Relaxed structures from a DFT study of the reaction Si-F + H2O → Si-OH + HF of one molecule with one Si-F bond in fluorosilicate glass (SiOF) with 7% F (modelled as Si36F8O68)

They can include metastable forms, forms that only their symmetry keeps from distorting, and reference structures, such as a clean host or a free molecule. Many lattices were held, and may come from another functional. Learned potentials proposed many of the starting structures, and made any amorphous part.

A cell of the film with the gas or its products, at a minimum along the reaction's path (8 F, 2 H, 69 O and 36 Si atoms), relaxed in r2SCAN+rVV10:
115
Lattice="11.9523 0.2526 0.0195 0.2552 12.1574 0.1109 0.0205 0.1107 12.0461" pbc="T T T"
Si 3.581 1.306 0.097
F 4.366 6.978 0.333
O 8.944 10.194 0.257
O 1.106 8.794 0.608
O 9.453 1.103 0.906
O 7.945 6.264 0.902
Si 7.507 10.129 1.03
O 3.875 10.477 1.017
O 10.601 8.264 1.092
O 3.443 0.826 1.658
O 7.406 8.656 1.679
Si 11.961 8.821 1.793
Si 7.613 7.161 2.207
O 7.321 11.233 2.17
Si 3.399 11.452 2.219
O 11.56 10.25 2.445
Si 9.85 1.071 2.461
O 11.431 0.735 2.619
O 1.897 11.197 2.685
O 6.22 6.679 2.89
O 0.658 7.607 2.891
O 9.503 2.502 3.131
F 3.476 4.296 3.083
Si 0.359 11.223 3.163
O 8.778 7.042 3.319
O 9.333 12.07 3.361
O 4.303 11.155 3.553
H 5.572 12.168 3.608
O 6.179 0.45 3.746
O 4.471 8.527 3.832
Si 7.872 11.483 3.763
Si 5.429 7.248 4.175
O 7.758 9.9 4.231
O 11.097 6.292 4.337
Si 0.246 7.207 4.4
O 9.086 4.701 4.476
Si 9.495 6.246 4.518
Si 9.097 3.106 4.562
Si 3.957 4.551 4.562
Si 4.301 9.922 4.636
H 6.121 0.799 4.652
O 4.526 6.044 4.741
O 12.167 11.276 4.781
O 5.089 3.454 4.899
O 7.575 2.694 4.958
O 1.51 6.67 5.242
O 11.562 8.733 5.169
O 6.494 7.803 5.275
F 8.034 12.003 5.37
Si 6.954 9.349 5.52
O 2.951 9.91 5.499
O 2.718 4.379 5.579
O 5.557 10.204 5.614
O 10.105 2.583 5.702
Si 6.41 3.391 5.814
O 9.135 6.915 5.943
Si 11.697 10.178 5.874
F 6.831 4.859 6.237
Si 1.862 5.525 6.324
O 10.269 10.542 6.518
O 0.053 0.996 6.875
O 7.775 9.523 6.875
O 0.554 4.88 6.984
O 0.864 9.857 7.034
Si 2.439 10.233 7.002
Si 10.616 2.055 7.129
O 6.112 2.531 7.131
O 2.597 11.827 7.272
F 2.73 6.202 7.459
Si 9.25 6.983 7.549
Si 9.203 9.878 7.541
F 2.246 2.199 7.627
Si 1.415 0.856 7.728
O 9.515 1.126 7.834
O 9.782 8.437 8.028
O 10.936 3.312 8.104
O 10.234 5.846 8.099
O 3.3 9.394 8.076
Si 11.461 4.827 8.19
F 7.81 6.748 8.156
Si 6.536 2.371 8.677
O 8.951 10.9 8.759
Si 8.646 0.327 8.942
O 7.109 0.871 8.903
O 7.727 3.422 9.071
O 1.031 0.592 9.257
O 5.252 2.742 9.596
F 0.227 4.758 9.563
Si 3.333 9.015 9.65
O 4.039 7.577 9.872
O 1.782 9.038 10.13
O 9.256 0.57 10.412
O 4.181 10.121 10.471
Si 8.108 3.933 10.576
O 8.524 5.481 10.56
O 4.695 5.138 10.686
Si 0.881 0.613 10.857
Si 4.914 6.723 10.926
O 6.478 7.127 10.877
O 11.17 9.652 10.926
Si 5.223 3.633 10.964
O 9.009 7.988 11.073
O 9.349 3.103 11.152
O 11.495 1.635 11.308
Si 0.8 9.649 11.251
O 4.531 0.318 11.383
Si 7.985 6.768 11.367
O 2.122 1.405 11.503
Si 9.894 1.618 11.456
O 6.766 3.718 11.489
O 1.086 11.231 11.459
Si 4.827 10.867 11.74
Si 9.928 9.088 11.83
O 4.272 2.876 12.029
O 6.341 10.386 11.974

A cell of the film with the gas or its products, at a minimum along the reaction's path (8 F, 2 H, 69 O and 36 Si atoms), relaxed in r2SCAN+rVV10:
115
Lattice="11.9523 0.2526 0.0195 0.2552 12.1574 0.1109 0.0205 0.1107 12.0461" pbc="T T T"
Si 3.601 1.268 0.149
F 4.426 7.03 0.326
O 1.065 8.947 0.564
Si 7.435 10.037 0.836
O 9.435 1.048 0.945
O 7.965 6.251 0.879
O 10.58 8.362 1.058
O 3.849 10.474 1.065
O 3.562 0.826 1.72
O 7.436 8.659 1.665
Si 11.936 8.939 1.754
O 7.236 11.237 1.9
Si 7.605 7.143 2.175
Si 3.428 11.473 2.277
O 11.532 10.354 2.436
Si 9.778 1.104 2.513
O 11.349 0.788 2.739
O 1.881 11.322 2.668
O 6.18 6.699 2.81
O 0.646 7.719 2.838
F 3.617 4.338 2.971
O 9.432 2.552 3.13
Si 0.36 11.291 3.19
O 8.743 7.01 3.31
Si 7.716 11.47 3.425
O 9.174 12.146 3.433
O 4.284 11.132 3.614
O 4.427 8.508 3.858
O 6.414 0.355 4.024
H 5.725 12.301 4.013
Si 5.433 7.252 4.131
O 11.105 6.346 4.248
O 7.746 10.066 4.237
Si 0.234 7.277 4.338
Si 3.987 4.551 4.488
Si 9.514 6.262 4.51
Si 9.087 3.115 4.6
O 9.146 4.71 4.557
O 4.583 6.029 4.73
Si 4.265 9.9 4.677
O 0.259 11.038 4.781
O 5.057 3.426 4.904
O 7.578 2.727 5.013
O 6.566 7.835 5.147
O 11.51 8.773 5.127
O 1.504 6.755 5.179
O 2.66 4.415 5.391
H 6.959 0.357 5.515
Si 6.953 9.381 5.483
O 2.912 9.91 5.533
O 10.101 2.491 5.684
O 5.526 10.148 5.658
Si 6.363 3.359 5.837
O 9.187 6.953 5.93
Si 11.678 10.197 5.868
Si 1.863 5.555 6.201
F 6.753 4.837 6.279
F 7.749 12.265 6.392
O 10.247 10.61 6.48
O 7.809 9.483 6.816
O 11.974 1.193 6.945
O 0.557 4.919 6.877
O 0.816 9.816 7.049
Si 2.392 10.193 7.039
Si 10.607 2.046 7.144
O 6.064 2.498 7.152
F 2.291 2.176 7.276
F 2.785 6.165 7.333
O 2.545 11.764 7.402
Si 9.305 7.03 7.535
Si 9.202 9.914 7.507
Si 1.44 0.91 7.694
O 9.521 1.177 7.936
O 10.949 3.362 8.027
O 9.828 8.492 7.998
Si 11.507 4.862 8.118
O 10.301 5.911 8.097
O 3.262 9.311 8.069
F 7.873 6.779 8.156
Si 6.506 2.352 8.689
O 8.921 10.906 8.737
Si 8.621 0.322 8.973
O 7.09 0.874 8.995
O 7.702 3.409 9.064
O 1.176 0.995 9.268
F 0.331 4.761 9.464
O 5.223 2.741 9.606
Si 3.281 8.927 9.638
O 4.078 7.541 9.858
O 1.724 8.843 10.093
O 9.246 0.481 10.456
O 4 10.098 10.49
Si 8.108 3.871 10.573
O 8.567 5.406 10.562
O 4.689 5.121 10.744
Si 0.909 0.66 10.816
O 6.517 7.069 10.84
O 11.143 9.634 10.827
Si 4.945 6.704 10.928
Si 5.218 3.611 10.983
O 9.058 7.903 11.017
Si 0.774 9.634 11.126
O 1.107 11.212 11.101
O 9.331 3.017 11.151
O 11.485 1.56 11.344
Si 8.02 6.703 11.332
O 4.506 0.267 11.389
Si 9.882 1.541 11.484
O 6.767 3.683 11.495
O 2.098 1.319 11.673
Si 9.918 9.066 11.734
Si 4.723 10.813 11.73
O 6.217 10.214 11.852
O 4.27 2.84 12.037
O 8.875 10.255 12.111

A cell of the film after the reaction, with the volatile product taken out (7 F, 1 H, 69 O and 36 Si atoms), relaxed in r2SCAN+rVV10:
113
Lattice="11.9523 0.2526 0.0195 0.2552 12.1574 0.1109 0.0205 0.1107 12.0461" pbc="T T T"
Si 3.621 1.25 0.148
F 4.408 6.952 0.333
O 1.039 8.945 0.567
O 9.416 1.038 0.918
O 7.927 6.273 0.87
Si 7.439 10.064 0.861
O 10.555 8.352 1.046
O 3.837 10.457 1.063
O 3.544 0.808 1.716
O 7.458 8.688 1.695
Si 11.908 8.924 1.752
O 7.224 11.274 1.9
Si 7.604 7.164 2.179
Si 3.402 11.456 2.27
O 11.498 10.329 2.45
Si 9.756 1.119 2.49
O 1.847 11.308 2.634
O 11.319 0.769 2.725
O 6.191 6.726 2.843
O 0.628 7.695 2.823
F 3.64 4.401 3.048
O 9.46 2.598 3.067
Si 0.334 11.277 3.178
O 8.763 7.012 3.288
Si 7.64 11.576 3.442
O 9.121 12.221 3.443
O 4.235 11.112 3.616
H 5.402 0.239 3.896
O 4.422 8.499 3.904
O 6.342 0.46 3.98
Si 5.465 7.275 4.178
O 11.107 6.329 4.256
Si 0.251 7.246 4.329
O 7.704 10.17 4.261
O 9.128 4.713 4.541
Si 9.514 6.26 4.494
Si 9.128 3.117 4.556
Si 4.058 4.567 4.56
Si 4.237 9.903 4.697
O 4.667 6.037 4.82
O 0.255 11.027 4.773
O 5.127 3.419 4.905
O 7.659 2.66 5.028
O 1.531 6.689 5.131
O 11.567 8.744 5.148
O 6.602 7.899 5.165
O 2.759 4.413 5.503
Si 6.931 9.46 5.495
O 2.881 9.905 5.549
O 10.195 2.506 5.601
O 5.483 10.174 5.691
Si 6.43 3.285 5.835
O 9.173 6.959 5.909
Si 11.694 10.183 5.864
Si 1.865 5.541 6.22
F 6.839 4.75 6.315
O 10.246 10.577 6.455
O 0.54 4.88 6.838
O 7.781 9.626 6.835
O 0.032 0.915 6.907
Si 10.62 2.031 7.076
O 6.115 2.422 7.147
O 0.804 9.838 7.073
Si 2.386 10.193 7.061
F 2.281 2.175 7.324
F 2.678 6.225 7.392
O 2.557 11.76 7.437
Si 9.281 6.998 7.512
Si 9.218 9.903 7.512
Si 1.433 0.899 7.711
O 9.472 1.151 7.785
O 10.926 3.328 8.001
O 9.789 8.462 7.987
Si 11.49 4.829 8.083
O 10.281 5.877 8.064
F 7.846 6.754 8.125
O 3.253 9.299 8.081
Si 6.539 2.31 8.69
O 9.009 10.905 8.751
Si 8.679 0.328 8.94
O 7.128 0.821 8.962
O 7.737 3.36 9.083
O 1.11 0.982 9.272
F 0.316 4.726 9.427
O 5.258 2.695 9.607
Si 3.266 8.919 9.651
O 4.034 7.517 9.875
O 1.707 8.863 10.099
O 9.346 0.563 10.385
O 8.54 5.426 10.547
O 4.007 10.079 10.497
Si 8.118 3.881 10.582
O 4.691 5.087 10.702
Si 0.906 0.668 10.833
O 6.483 7.069 10.823
O 11.124 9.637 10.823
Si 4.92 6.671 10.92
Si 5.233 3.586 10.973
O 9.015 7.93 11.01
Si 0.752 9.643 11.134
O 1.079 11.223 11.128
O 9.358 3.067 11.185
Si 7.986 6.721 11.323
O 4.53 0.246 11.399
O 11.52 1.609 11.409
Si 9.915 1.587 11.489
O 6.775 3.682 11.496
O 2.132 1.317 11.636
Si 9.895 9.079 11.731
Si 4.729 10.793 11.74
O 6.219 10.191 11.871
O 4.295 2.821 12.038
O 8.872 10.283 12.116

A cell of the film after the reaction, with the volatile product taken out (7 F, 1 H, 69 O and 36 Si atoms), relaxed in r2SCAN+rVV10:
113
Lattice="11.9523 0.2526 0.0195 0.2552 12.1574 0.1109 0.0205 0.1107 12.0461" pbc="T T T"
Si 3.614 1.257 0.11
F 4.401 6.939 0.328
O 1.051 8.844 0.577
O 9.392 1.05 0.919
O 7.947 6.293 0.873
Si 7.444 10.078 0.855
O 10.546 8.309 1.043
O 3.855 10.451 1.036
O 3.491 0.804 1.673
O 7.436 8.703 1.688
Si 11.905 8.858 1.756
O 7.215 11.289 1.89
Si 7.617 7.185 2.179
Si 3.392 11.444 2.238
O 11.501 10.276 2.432
Si 9.756 1.109 2.487
O 1.841 11.264 2.606
O 11.313 0.723 2.692
O 6.214 6.724 2.848
O 0.611 7.635 2.839
O 9.505 2.588 3.084
F 3.567 4.388 3.101
Si 0.329 11.234 3.151
O 8.785 7.072 3.286
Si 7.622 11.59 3.435
O 9.105 12.228 3.444
O 4.224 11.117 3.591
H 5.382 0.248 3.886
O 4.428 8.503 3.877
O 6.32 0.475 3.968
Si 5.468 7.279 4.169
O 11.095 6.29 4.297
O 7.683 10.183 4.253
Si 0.243 7.206 4.351
Si 9.127 3.142 4.548
O 9.058 4.736 4.464
Si 9.493 6.269 4.488
Si 4.052 4.571 4.59
Si 4.228 9.905 4.67
O 0.247 10.997 4.747
O 4.664 6.046 4.809
O 5.139 3.427 4.897
O 7.667 2.651 5.014
O 1.528 6.661 5.153
O 6.592 7.911 5.167
O 11.56 8.715 5.154
Si 6.916 9.474 5.49
O 2.871 9.885 5.523
O 10.193 2.62 5.641
O 2.797 4.418 5.592
O 5.464 10.184 5.675
Si 6.445 3.288 5.821
Si 11.688 10.164 5.849
O 9.143 6.945 5.91
F 6.859 4.753 6.298
Si 1.885 5.553 6.276
O 10.239 10.567 6.432
O 7.767 9.646 6.83
O 0.059 0.982 6.853
O 0.572 4.891 6.917
Si 2.382 10.188 7.035
Si 10.642 2.078 7.086
O 6.134 2.433 7.139
O 0.799 9.834 7.058
F 2.692 6.286 7.423
O 2.552 11.763 7.382
F 2.293 2.166 7.509
Si 9.264 6.997 7.511
Si 9.211 9.908 7.498
Si 1.413 0.87 7.724
O 9.51 1.162 7.779
O 9.773 8.464 7.974
O 10.957 3.335 8.064
Si 11.49 4.849 8.136
O 10.267 5.877 8.058
F 7.833 6.756 8.136
O 3.25 9.305 8.064
Si 6.56 2.322 8.681
O 9.027 10.917 8.736
Si 8.708 0.34 8.929
O 7.159 0.837 8.95
O 7.752 3.379 9.076
O 0.986 0.79 9.261
F 0.271 4.784 9.501
O 5.276 2.697 9.598
Si 3.274 8.934 9.637
O 4.036 7.53 9.873
O 1.719 8.899 10.099
O 9.368 0.564 10.379
O 4.031 10.097 10.466
Si 8.129 3.891 10.579
O 8.554 5.436 10.554
O 4.694 5.09 10.682
O 6.484 7.068 10.828
O 11.141 9.637 10.847
Si 0.887 0.625 10.855
Si 4.92 6.673 10.914
Si 5.242 3.592 10.962
O 9.007 7.948 10.998
O 9.367 3.07 11.178
Si 0.768 9.621 11.178
Si 7.991 6.731 11.324
O 1.094 11.2 11.286
O 4.544 0.255 11.384
O 11.524 1.601 11.444
O 2.149 1.345 11.535
Si 9.917 1.589 11.495
O 6.783 3.694 11.489
Si 9.901 9.074 11.739
Si 4.748 10.802 11.717
O 6.243 10.209 11.845
O 4.302 2.826 12.025
O 8.894 10.287 12.137

A cell of the film after the gas was taken out (8 F, 68 O and 36 Si atoms), relaxed in r2SCAN+rVV10:
112
Lattice="11.9523 0.2526 0.0195 0.2552 12.1574 0.1109 0.0205 0.1107 12.0461" pbc="T T T"
Si 3.626 1.27 0.111
O 8.908 10.17 0.128
F 4.428 6.937 0.349
O 1.08 8.809 0.607
O 7.959 6.302 0.905
Si 7.474 10.08 0.881
O 9.416 1.044 0.959
O 3.882 10.464 1.028
O 10.569 8.294 1.07
O 3.471 0.812 1.666
O 7.443 8.71 1.722
Si 11.931 8.836 1.785
O 7.264 11.288 1.932
Si 7.627 7.19 2.213
Si 3.43 11.444 2.251
Si 9.813 1.095 2.518
O 11.534 10.26 2.453
O 1.881 11.237 2.63
O 11.369 0.712 2.705
O 6.23 6.725 2.892
O 0.615 7.604 2.871
O 9.543 2.561 3.131
F 3.537 4.386 3.189
Si 0.372 11.215 3.17
O 8.798 7.081 3.32
Si 7.713 11.538 3.461
O 9.182 12.189 3.474
O 4.274 11.087 3.572
O 4.447 8.491 3.937
F 6.419 0.384 3.987
Si 5.486 7.274 4.22
O 11.092 6.268 4.337
O 7.728 10.169 4.312
Si 0.246 7.18 4.384
O 9.03 4.726 4.465
Si 9.489 6.255 4.518
Si 9.12 3.134 4.574
Si 4.059 4.565 4.666
Si 4.263 9.927 4.683
O 0.259 10.981 4.766
O 4.697 6.032 4.863
O 7.65 2.616 4.996
O 5.138 3.411 4.957
O 1.53 6.629 5.183
O 6.618 7.903 5.214
O 11.574 8.696 5.186
Si 6.934 9.464 5.543
O 2.904 9.927 5.539
O 10.161 2.65 5.705
O 2.83 4.426 5.701
O 5.495 10.192 5.702
Si 6.457 3.255 5.856
O 9.144 6.916 5.948
Si 11.71 10.15 5.874
F 6.898 4.707 6.345
Si 1.887 5.561 6.341
O 10.264 10.55 6.471
O 0.068 1.009 6.857
O 7.784 9.646 6.88
O 0.577 4.892 6.981
Si 10.645 2.084 7.13
O 0.83 9.829 7.074
Si 2.409 10.206 7.05
O 6.181 2.382 7.17
O 2.557 11.78 7.414
F 2.662 6.338 7.48
Si 9.265 6.98 7.549
Si 9.236 9.896 7.54
F 2.274 2.174 7.642
Si 1.396 0.865 7.768
O 9.528 1.149 7.819
O 9.784 8.445 8.008
O 10.967 3.326 8.123
O 10.261 5.86 8.106
O 3.279 9.322 8.078
Si 11.493 4.843 8.195
F 7.831 6.749 8.172
Si 6.589 2.306 8.72
O 9.059 10.904 8.781
Si 8.738 0.327 8.979
O 7.19 0.826 9.016
O 7.775 3.372 9.108
O 0.903 0.717 9.283
O 5.297 2.701 9.617
F 0.263 4.784 9.564
Si 3.313 8.961 9.653
O 4.066 7.553 9.896
O 1.761 8.937 10.129
O 9.412 0.554 10.422
O 4.087 10.127 10.461
Si 8.145 3.888 10.613
O 8.573 5.433 10.592
O 4.719 5.102 10.687
Si 0.891 0.615 10.886
Si 4.945 6.684 10.931
O 6.51 7.078 10.851
O 11.175 9.631 10.88
Si 5.255 3.601 10.978
O 9.033 7.946 11.025
O 9.377 3.062 11.218
Si 0.802 9.621 11.222
O 4.587 0.282 11.401
Si 8.012 6.733 11.354
O 1.111 11.201 11.374
O 2.184 1.356 11.479
Si 9.943 1.589 11.536
O 11.551 1.614 11.505
O 6.794 3.697 11.515
Si 4.786 10.828 11.724
Si 9.933 9.067 11.767
O 6.285 10.241 11.863
O 4.304 2.846 12.039

A cell of the film with the gas or its products, at a minimum along the reaction's path (8 F, 2 H, 69 O and 36 Si atoms), relaxed in r2SCAN+rVV10:
115
Lattice="12.0532 0.0236 -0.2607 0.0233 12.0602 -0.1696 -0.2632 -0.1715 11.6149" pbc="T T T"
O 10.595 2.847 -0.106
H 2.678 3.186 -0.001
O 5.957 3.436 -0.001
Si 4.095 11.374 -0.039
O 3.343 7.362 0.123
O 8.978 0.811 0.354
O 11.022 8.532 0.363
O 5.616 11.21 0.52
O 7.089 7.309 0.716
Si 9.843 1.987 1.049
O 3.64 2.699 1.093
O 3.206 0.129 1.235
Si 4.956 3.708 1.208
O 4.363 5.191 1.168
Si 3.58 6.57 1.508
O 8.815 2.903 1.896
Si 10.771 8.365 1.943
O 10.962 1.353 2.011
Si 6.16 11.279 2.03
Si 3.072 1.486 2.069
O 8.238 5.445 2.125
O 2.112 6.261 2.099
Si 7.898 7.027 2.086
F 7.509 10.467 2.121
O 9.255 7.88 2.197
O 1.536 1.773 2.381
O 11.799 7.256 2.52
O 5.686 3.321 2.598
O 4.447 7.353 2.62
O 11.024 9.814 2.616
O 6.412 0.746 2.654
Si 8.885 4.187 2.872
O 5.022 10.624 2.956
Si 0.207 1.372 3.215
O 10.437 4.467 3.206
Si 1.092 6.538 3.329
O 4.006 1.505 3.404
Si 5.587 1.915 3.422
O 6.955 7.368 3.352
O 0.413 11.95 3.654
Si 5.444 7.375 3.906
Si 11.552 10.706 3.853
O 0.825 5.074 3.964
Si 11.68 4.121 4.174
O 0.013 2.531 4.331
O 8.115 3.881 4.265
O 2.824 9.849 4.254
O 1.773 7.491 4.443
Si 4.412 10.119 4.351
O 10.289 11.325 4.649
O 5.141 8.727 4.737
O 6.245 2.129 4.878
O 5.195 6.146 4.935
O 8.839 1.473 5.042
Si 1.782 8.958 5.134
O 0.365 9.72 5.074
Si 7.747 2.648 5.225
F 7.431 10.176 5.417
O 4.644 11.239 5.482
F 11.42 7.055 5.557
O 11.328 4.465 5.718
Si 9.743 0.39 5.834
F 10.961 1.138 6.502
O 3.532 4.858 6.522
Si 11.692 5.823 6.527
Si 4.756 5.928 6.482
F 7.766 3.113 6.731
O 2.208 8.831 6.689
O 8.903 11.76 6.831
Si 7.677 10.721 6.888
Si 4.786 11.281 7.09
O 1.199 5.844 7.17
O 4.284 7.31 7.159
O 5.974 5.361 7.362
O 6.364 11.508 7.4
Si 2.364 4.829 7.642
Si 3.431 8.551 7.717
O 4.371 9.867 7.75
O 3.851 0.415 7.826
O 10.726 6.011 7.767
O 8.046 9.47 7.833
O 1.845 3.339 7.946
O 8.268 5.821 8.463
Si 6.783 5.281 8.75
F 3.028 5.391 8.986
Si 9.77 5.537 8.963
O 2.952 8.247 9.234
Si 3.563 1.065 9.283
O 11.757 2.176 9.286
O 6.777 3.761 9.298
O 9.819 3.98 9.314
Si 1.142 2.9 9.392
Si 8.491 9.53 9.394
O 9.287 1.367 9.501
O 4.546 2.348 9.453
F 0.436 4.466 9.498
O 2.062 1.512 9.57
O 10.044 9.099 9.552
Si 10.319 2.563 9.876
O 6.18 6.233 9.917
O 8.204 11.046 9.87
Si 5.973 2.654 10.135
O 10.127 6.486 10.238
F 0.238 7.887 10.216
O 6.794 1.269 10.261
O 7.669 8.458 10.255
O 3.952 -0.07 10.365
Si 8.231 0.545 10.419
Si 10.784 7.956 10.431
Si 3.525 8.386 10.741
O 5.138 8.438 10.737
Si 6.47 7.547 10.811
O 1.798 3.474 10.967
H 1.556 4.38 11.213
O 3.065 9.802 11.376

A cell of the film with the gas or its products, at a minimum along the reaction's path (8 F, 2 H, 69 O and 36 Si atoms), relaxed in r2SCAN+rVV10:
115
Lattice="12.0532 0.0236 -0.2607 0.0233 12.0602 -0.1696 -0.2632 -0.1715 11.6149" pbc="T T T"
O 5.763 3.667 -0.164
Si 4.104 11.263 -0.089
O 3.099 7.273 0.048
O 10.859 2.678 0.113
O 8.987 0.84 0.406
H 0.546 5.241 0.394
O 11.154 8.37 0.442
O 5.618 11.075 0.475
O 7.244 7.057 0.568
O 3.596 2.563 0.939
O 3.171 0.01 1.143
Si 4.767 3.68 1.091
Si 9.899 1.918 1.191
O 4.108 5.13 1.217
Si 3.389 6.541 1.465
Si 3.009 1.412 1.916
O 8.865 2.914 1.928
Si 7.934 6.966 2.025
Si 10.751 8.331 1.998
Si 6.125 11.228 1.993
O 1.936 6.354 2.126
O 1.459 1.649 2.249
O 8.437 5.454 2.232
O 9.189 7.969 2.159
F 7.483 10.445 2.16
O 10.881 1.238 2.263
O 5.602 3.279 2.435
O 4.333 7.375 2.481
O 6.341 0.715 2.552
O 11.061 9.796 2.613
O 11.64 7.194 2.738
O 4.964 10.587 2.9
Si 8.94 4.138 2.975
O 6.854 7.283 3.182
Si 0.259 1.292 3.267
O 3.914 1.45 3.283
Si 5.484 1.893 3.28
O 10.473 4.3 3.428
Si 1.003 6.528 3.428
Si 5.352 7.311 3.747
O 0.508 11.877 3.712
Si 11.569 10.679 3.864
O 0.854 5.037 4.029
O 2.785 9.799 4.235
O 8.049 3.823 4.291
Si 11.792 4.022 4.298
Si 4.38 10.044 4.288
O 0.211 2.465 4.388
O 1.709 7.457 4.544
O 5.115 8.645 4.629
O 10.293 11.334 4.601
O 6.108 2.108 4.754
O 5.052 6.067 4.753
O 8.671 1.354 4.99
O 0.322 9.682 5.127
Si 7.606 2.556 5.175
Si 1.755 8.95 5.168
O 4.683 11.117 5.442
F 7.562 9.936 5.517
Si 9.686 0.372 5.777
O 11.532 4.362 5.86
F 11.335 6.959 5.926
Si 4.783 5.874 6.341
F 10.854 1.24 6.396
O 3.66 4.706 6.58
F 7.581 2.939 6.705
Si 11.849 5.69 6.728
O 2.225 8.886 6.711
O 8.964 11.692 6.822
Si 7.771 10.619 6.934
O 4.209 7.213 7.025
Si 4.865 11.145 7.039
O 6.143 5.484 7.1
O 1.381 5.88 7.231
O 6.43 11.417 7.342
Si 2.51 4.827 7.707
Si 3.461 8.476 7.67
O 4.485 9.73 7.728
O 3.918 0.273 7.766
O 8.144 9.463 7.991
O 1.746 3.453 8.058
O 11.119 5.591 8.135
O 8.501 5.506 8.152
Si 6.935 5.311 8.492
F 3.217 5.335 9.041
O 6.619 3.861 9.123
Si 9.824 5.522 9.08
Si 3.634 0.916 9.214
O 2.986 8.127 9.174
O 11.783 2.509 9.306
O 2.061 1.254 9.392
O 4.512 2.266 9.357
Si 1.308 2.674 9.409
O 9.362 1.542 9.629
O 6.542 6.431 9.588
Si 8.447 9.728 9.569
O 8.094 11.278 9.809
O 9.791 4.154 9.916
O 9.995 9.43 9.914
O 9.792 6.828 10.033
F 0.085 8.022 10.049
Si 10.404 2.687 10.122
Si 5.882 2.786 10.052
O 4.046 11.888 10.152
O 6.826 1.505 10.33
Si 8.23 0.729 10.471
Si 10.71 8.085 10.475
O 7.534 8.768 10.465
F 1.836 3.52 10.642
Si 3.483 8.241 10.709
Si 6.558 7.526 10.764
O 5.073 8.116 10.844
H 0.915 6.025 10.999
O 0.082 5.575 11.21
O 3.083 9.697 11.281

A cell of the film with the gas or its products, at a minimum along the reaction's path (8 F, 2 H, 69 O and 36 Si atoms), relaxed in r2SCAN+rVV10:
115
Lattice="12.0532 0.0236 -0.2607 0.0233 12.0602 -0.1696 -0.2632 -0.1715 11.6149" pbc="T T T"
O 5.796 3.62 -0.159
F 0.247 5.544 -0.066
Si 4.156 11.322 -0.124
O 10.916 2.57 0.015
O 3.241 7.349 0.061
O 8.973 0.834 0.378
O 11.179 8.442 0.391
O 5.657 11.133 0.469
O 7.148 7.156 0.634
O 3.532 2.711 0.959
O 3.231 0.123 1.075
Si 9.926 1.908 1.124
Si 4.823 3.734 1.103
O 4.22 5.201 1.202
Si 3.484 6.61 1.469
O 8.929 2.966 1.822
Si 3.007 1.472 1.908
Si 10.783 8.357 1.947
Si 7.94 7.009 2.036
Si 6.125 11.237 2.004
O 2.044 6.418 2.133
O 9.225 7.976 2.109
O 10.877 1.236 2.229
O 1.454 1.659 2.229
O 8.413 5.476 2.175
F 7.469 10.434 2.188
O 5.628 3.276 2.433
O 4.434 7.413 2.503
O 6.349 0.716 2.596
O 11.07 9.821 2.582
O 11.688 7.227 2.67
Si 8.955 4.164 2.902
O 4.933 10.596 2.872
Si 0.245 1.307 3.247
O 3.915 1.498 3.264
Si 5.494 1.904 3.299
O 6.937 7.321 3.265
O 10.465 4.357 3.41
Si 1.038 6.545 3.374
O 0.504 11.9 3.705
Si 5.418 7.352 3.792
Si 11.567 10.693 3.844
O 0.873 5.042 3.942
O 8.046 3.802 4.194
Si 11.8 4.064 4.249
O 2.782 9.781 4.223
O 0.187 2.492 4.349
Si 4.371 10.062 4.276
O 1.686 7.447 4.553
O 10.285 11.34 4.579
O 5.146 8.694 4.654
O 6.104 2.138 4.774
O 5.102 6.107 4.794
O 8.661 1.356 4.98
Si 7.621 2.581 5.143
O 0.317 9.693 5.105
Si 1.741 8.944 5.157
O 4.653 11.172 5.404
F 7.534 9.97 5.478
Si 9.678 0.372 5.762
O 11.578 4.409 5.815
F 11.341 6.995 6.005
F 10.846 1.239 6.378
Si 4.801 5.909 6.375
O 3.679 4.737 6.598
F 7.635 3.027 6.656
Si 11.878 5.698 6.742
O 2.204 8.894 6.701
O 8.955 11.688 6.805
Si 7.743 10.633 6.904
O 4.219 7.252 7.041
Si 4.841 11.195 7.002
O 6.147 5.516 7.158
O 1.405 5.896 7.262
O 6.411 11.451 7.307
O 3.901 0.333 7.731
Si 2.536 4.845 7.738
Si 3.447 8.515 7.662
O 4.452 9.786 7.691
O 8.097 9.458 7.947
O 1.775 3.471 8.092
O 11.148 5.516 8.144
O 8.512 5.546 8.187
Si 6.952 5.313 8.536
O 6.672 3.837 9.128
F 3.263 5.353 9.06
Si 9.85 5.487 9.089
Si 3.644 0.955 9.193
O 11.738 2.455 9.152
O 2.979 8.189 9.17
O 4.516 2.31 9.343
Si 1.27 2.687 9.42
O 2.083 1.293 9.452
Si 8.489 9.687 9.512
O 9.328 1.496 9.568
O 6.545 6.376 9.68
O 10.053 9.375 9.769
O 8.118 11.224 9.804
O 9.791 4.098 9.89
Si 10.399 2.62 10.038
Si 5.909 2.767 10.039
F 0.155 7.963 10.041
O 9.896 6.762 10.077
O 4.089 -0.143 10.272
O 6.807 1.45 10.292
Si 8.22 0.686 10.442
Si 10.771 8.075 10.429
O 7.655 8.695 10.449
O 1.598 3.588 10.748
Si 3.529 8.316 10.684
O 5.135 8.262 10.712
Si 6.571 7.556 10.772
H 0.653 4.733 11.284
O 3.115 9.766 11.274
H 2.182 3.211 11.441
